Relaxed surfaces of Sc6Zn3Cu6Be14 (R-3m)

Miller indices refer to the conventional cell with roughly a = 7.9 Å, c = 19.4 Å. A slab's termination, or an adsorbate's site, needn't be the most stable one. Unless it was free, the lattice is the bulk crystal's, which may come from another functional.

A (01-12) slab (28 Be, 12 Cu, 12 Sc and 6 Zn atoms), relaxed in r2SCAN with the first 24 atoms held:
58
Lattice="7.9441 0 0 0 7.9497 0 0 0 24.7347" pbc="T T F"
Zn 3.972 1.969 10.22
Cu 1.953 3.984 10.216
Cu 5.991 3.984 10.216
Cu 3.972 6.005 10.217
Be 3.972 0.011 11.645
Be 0 3.986 11.645
Zn 3.972 3.986 11.645
Sc 1.613 6.318 11.624
Sc 6.331 6.318 11.624
Sc 1.613 1.654 11.665
Sc 6.331 1.654 11.665
Cu 3.972 1.967 13.073
Cu 1.953 3.988 13.073
Cu 5.991 3.988 13.073
Zn 3.972 6.003 13.069
Be 0 2.848 13.648
Be 0 5.114 13.615
Be 2.816 0.044 13.658
Be 5.128 0.044 13.658
Sc 0 0.043 13.947
Be 1.986 2.001 14.454
Be 5.958 2.001 14.454
Be 1.986 5.976 14.454
Be 5.958 5.976 14.454
Zn 0 1.831 7.511
Cu 0 6.067 7.623
Cu 1.881 7.948 7.625
Cu 6.063 7.948 7.625
Be 3.972 1.104 8.111
Be 3.972 6.855 8.144
Be 1.11 4.004 8.16
Be 6.834 4.004 8.16
Sc 3.972 4.009 8.265
Be 2.02 2.022 8.795
Be 5.925 2.022 8.795
Be 2.014 5.944 8.804
Be 5.93 5.944 8.804
Sc 0 7.93 9.525
Be 0 2.829 9.716
Be 0 5.139 9.705
Be 2.799 7.928 9.692
Be 5.145 7.928 9.692
Sc 3.972 3.962 15.032
Be 3.972 1.196 15.27
Be 1.205 3.963 15.251
Be 6.739 3.963 15.251
Be 3.972 6.784 15.299
Cu 2.023 0.007 15.816
Cu 5.921 0.007 15.816
Cu 0 2.055 15.807
Zn 0 5.957 15.825
Be 3.972 0.019 17.116
Be 0 3.982 17.091
Zn 0 0.072 17.173
Sc 2.267 2.27 17.24
Sc 5.677 2.27 17.24
Sc 2.313 5.707 17.272
Sc 5.631 5.707 17.272

A (0001) slab (28 Be, 12 Cu, 12 Sc and 6 Zn atoms), relaxed in r2SCAN with the first 25 atoms held:
58
Lattice="7.9441 0 0 -3.9721 6.8798 0 0 0 27.4749" pbc="T T F"
Be 1.986 1.147 11.474
Be 5.958 1.147 11.474
Zn 0 4.587 11.474
Be 3.972 4.587 11.474
Be 3.972 2.293 11.7
Cu 3.972 0.038 12.3
Cu 2.019 3.421 12.3
Cu 5.925 3.421 12.3
Sc 0 1.862 13.367
Sc -2.359 5.949 13.367
Sc 2.359 5.949 13.367
Be 2.816 1.626 13.532
Be 5.128 1.626 13.532
Be 3.972 3.628 13.532
Zn 0 4.587 13.943
Be 3.972 0 14.721
Be -1.986 3.44 14.721
Be 1.986 3.44 14.721
Zn 3.972 2.293 15.498
Be 0 3.252 15.909
Be -1.156 5.254 15.909
Be 1.156 5.254 15.909
Sc 1.613 0.931 16.075
Sc 6.331 0.931 16.075
Sc 3.972 5.018 16.075
Zn 0 0 7.662
Be 0 2.243 8.448
Be -2.029 5.758 8.448
Be 2.029 5.758 8.448
Zn 0 4.587 8.695
Be 1.207 0.697 9.46
Be 6.737 0.697 9.46
Be 3.972 5.486 9.46
Sc 3.972 0.332 9.63
Sc 2.273 3.274 9.63
Sc 5.671 3.274 9.63
Cu 0 2.23 10.696
Cu -2.041 5.765 10.696
Cu 2.041 5.765 10.696
Be 0 0 11.25
Cu -1.965 3.452 17.131
Cu 1.965 3.452 17.131
Cu 0 6.855 17.131
Be 0 4.587 17.784
Be 0 2.331 17.976
Be -1.953 5.714 17.976
Be 1.953 5.714 17.976
Be 0 0 18.082
Zn 3.972 2.293 18.132
Cu 1.924 1.111 18.74
Cu 6.02 1.111 18.74
Cu 3.972 4.658 18.74
Sc -1.721 3.593 19.788
Sc 1.721 3.593 19.788
Sc 0 6.574 19.788
Be 0 1.28 19.89
Be -2.864 6.24 19.89
Be 2.864 6.24 19.89

A (10-11) slab (28 Be, 12 Cu, 12 Sc and 6 Zn atoms), relaxed in r2SCAN with the first 22 atoms held:
58
Lattice="7.9441 0 0 -3.9721 6.8862 0 0 0 26.7837" pbc="T T F"
Zn 3.972 0.031 11.2
Cu 2.019 3.422 11.198
Cu 5.925 3.422 11.198
Be 3.972 2.329 11.804
Be 1.986 1.146 12.022
Be 5.958 1.146 12.022
Zn 0 4.589 12.022
Be 3.972 4.589 12.022
Be 3.972 6.848 12.241
Zn 0 2.26 12.845
Cu -2.019 5.755 12.847
Cu 2.019 5.755 12.847
Sc 2.359 3.258 13.937
Sc 5.585 3.258 13.937
Sc 3.972 0.394 13.961
Be 1.156 0.629 14.129
Be 6.788 0.629 14.129
Be 3.972 5.566 14.109
Cu 0 4.587 14.496
Be 0 2.291 15.266
Be -1.986 5.734 15.266
Be 1.986 5.734 15.266
Sc 1.784 1.03 7.481
Sc 6.16 1.03 7.481
Sc 3.972 4.821 7.478
Be 0 3.314 7.728
Be -1.112 5.235 7.736
Be 1.112 5.235 7.736
Cu 3.972 2.296 8.12
Be 3.972 0.008 8.762
Be 1.988 3.444 8.771
Be 5.956 3.444 8.771
Cu 0 4.59 9.624
Be 2.796 1.652 9.934
Be 5.148 1.652 9.934
Be 3.972 3.634 9.948
Sc 0 1.9 10.01
Sc -2.352 5.922 10.028
Sc 2.352 5.922 10.028
Cu 3.972 6.874 15.997
Be -1.151 3.944 16.395
Be 1.151 3.944 16.395
Be 0 5.893 16.402
Sc 3.972 4.191 16.541
Sc 2.34 1.337 16.552
Sc 5.604 1.337 16.552
Cu -1.912 5.686 17.818
Cu 1.912 5.686 17.818
Zn 0 2.365 17.907
Be 0 4.621 18.206
Be 3.972 0.023 18.436
Be 2.029 3.414 18.412
Be 5.915 3.414 18.412
Zn 3.972 6.86 18.423
Be 3.972 2.288 18.605
Cu 2.064 1.162 19.046
Cu 5.88 1.162 19.046
Zn 3.972 4.53 19.195

A (10-14) slab (42 Be, 18 Cu, 18 Sc and 9 Zn atoms), relaxed in r2SCAN with the first 31 atoms held:
87
Lattice="7.9441 0 0 0 11.2386 0 0 0 26.8103" pbc="T T F"
Be 3.972 3.648 11.411
Be 3.972 7.622 11.425
Sc 1.613 11.216 11.928
Sc 6.331 11.216 11.928
Zn 3.972 1.423 12.244
Cu 3.972 9.809 12.239
Be 1.986 2.808 12.272
Be 5.958 2.808 12.272
Zn 0 4.193 12.3
Cu 0 7.045 12.306
Be 1.986 8.427 12.272
Be 5.958 8.427 12.272
Sc 2.359 5.638 12.616
Sc 5.585 5.638 12.616
Be 0 1.967 13.134
Be 0 9.232 13.12
Be 1.156 7.629 14.229
Be 6.788 7.629 14.229
Sc 3.972 7.918 14.23
Cu 1.953 1.424 14.259
Cu 5.991 1.424 14.259
Sc 3.972 3.313 14.289
Be 1.156 3.602 14.291
Be 6.788 3.602 14.291
Be 0 5.615 14.26
Cu 1.953 9.806 14.26
Cu 5.991 9.806 14.26
Be 0 11.235 14.26
Zn 3.972 11.235 14.26
Be 0 1.999 15.4
Be 0 9.264 15.386
Be 0 2.145 7.688
Sc 2.245 5.583 8.022
Sc 5.699 5.583 8.022
Zn 0 7.184 8.165
Zn 3.972 9.786 8.245
Cu 0 4.183 8.311
Cu 3.972 1.424 8.401
Be 1.979 2.809 8.397
Be 5.965 2.809 8.397
Be 2.025 8.399 8.467
Be 5.919 8.399 8.467
Sc 1.677 0.032 8.628
Sc 6.267 0.032 8.628
Be 3.972 3.604 9.097
Be 3.972 7.571 9.125
Sc 0 2.251 10.228
Be 3.972 5.609 10.231
Be 3.972 0.006 10.303
Be 2.812 1.994 10.292
Be 5.132 1.994 10.292
Cu 2.03 4.195 10.293
Cu 5.914 4.195 10.293
Zn 0 5.667 10.269
Cu 2.045 7.041 10.299
Cu 5.899 7.041 10.299
Sc 0 8.915 10.319
Be 2.819 9.255 10.322
Be 5.125 9.255 10.322
Sc 2.366 5.601 15.819
Sc 5.578 5.601 15.819
Cu 3.972 1.403 16.24
Cu 0 4.199 16.227
Zn 0 7.027 16.242
Zn 3.972 9.81 16.204
Be 1.947 2.788 16.28
Be 5.997 2.788 16.28
Be 1.953 8.439 16.271
Be 5.991 8.439 16.271
Sc 1.615 0.017 16.627
Sc 6.329 0.017 16.627
Be 3.972 3.601 16.928
Be 3.972 7.579 17.075
Be 2.874 2.024 18.123
Be 5.07 2.024 18.123
Cu 2.073 4.275 18.138
Cu 5.872 4.275 18.138
Be 3.972 5.649 18.121
Cu 2.045 6.954 18.101
Cu 5.899 6.954 18.101
Be 2.852 9.196 18.129
Be 5.092 9.196 18.129
Sc 0 2.335 18.228
Sc 0 9.006 18.246
Be 3.972 11.213 18.195
Zn 0 5.566 18.336
Be 3.972 3.633 19.044

A (11-20) slab (42 Be, 18 Cu, 18 Sc and 9 Zn atoms), relaxed in r2SCAN with the first 29 atoms held:
87
Lattice="7.9497 0 0 0.0111 11.2386 0 0 0 25.66" pbc="T T F"
Be 3.947 3.606 11.422
Be 4.013 7.633 11.422
Sc 1.643 0.021 11.879
Sc 6.318 11.218 11.879
Cu 3.977 1.428 12.219
Cu 3.984 9.81 12.219
Be 1.99 2.81 12.252
Be 5.965 2.81 12.252
Cu 0.004 4.191 12.285
Cu 0.007 7.048 12.285
Be 1.996 8.429 12.252
Be 5.971 8.429 12.252
Sc 2.337 5.599 12.625
Sc 5.624 5.64 12.625
Be 0.033 2.014 13.082
Be 7.928 9.225 13.082
Be 0 0 14.238
Zn 3.975 0 14.238
Cu 1.955 1.428 14.238
Zn 5.992 1.425 14.238
Sc 3.949 3.317 14.238
Be 1.144 3.616 14.238
Be 6.827 3.649 14.238
Be 0.006 5.619 14.238
Be 1.133 7.589 14.238
Be 6.817 7.623 14.238
Sc 4.012 7.922 14.238
Zn 1.969 9.814 14.238
Cu 6.005 9.811 14.238
Be 7.941 2.18 7.685
Be 0.02 9.058 7.685
Sc 2.217 5.592 7.927
Sc 5.744 5.646 7.927
Cu 7.947 4.218 8.322
Cu 0.014 7.02 8.322
Cu 3.97 1.427 8.398
Be 1.969 2.801 8.383
Be 5.962 2.802 8.361
Be 1.999 8.436 8.361
Be 5.992 8.438 8.383
Cu 3.991 9.812 8.398
Sc 6.288 0.004 8.562
Sc 1.673 11.234 8.562
Be 3.956 3.608 9.045
Be 4.005 7.63 9.045
Be 3.975 0 10.236
Sc 0.023 2.254 10.238
Be 3.98 5.619 10.191
Sc 7.938 8.985 10.238
Be 2.833 2.002 10.306
Be 5.113 1.965 10.306
Cu 2.054 4.202 10.258
Zn 5.918 4.204 10.27
Zn 0.006 5.619 10.319
Zn 2.043 7.035 10.27
Cu 5.907 7.037 10.258
Be 5.128 9.236 10.306
Be 2.848 9.274 10.306
Be 0.031 2.007 15.424
Be 7.93 9.232 15.424
Sc 2.326 5.62 15.807
Sc 5.635 5.619 15.807
Cu 3.994 1.431 16.211
Be 1.964 2.807 16.25
Be 6.011 2.797 16.247
Cu 0.013 4.193 16.177
Cu 7.948 7.046 16.177
Be 1.95 8.442 16.247
Be 5.997 8.432 16.25
Cu 3.967 9.808 16.211
Sc 1.638 0.022 16.624
Sc 6.323 11.216 16.624
Be 3.986 3.616 17.02
Be 3.975 7.622 17.02
Be 3.98 5.619 17.955
Be 3.975 0 18.139
Be 2.879 2.023 18.058
Be 5.117 1.984 18.079
Cu 2.089 4.273 18.067
Cu 5.872 6.965 18.067
Be 5.082 9.216 18.058
Be 2.844 9.255 18.079
Sc 0.031 2.272 18.205
Zn 5.888 4.25 18.244
Zn 0.006 5.619 18.233
Zn 2.073 6.988 18.244
Sc 7.929 8.967 18.205
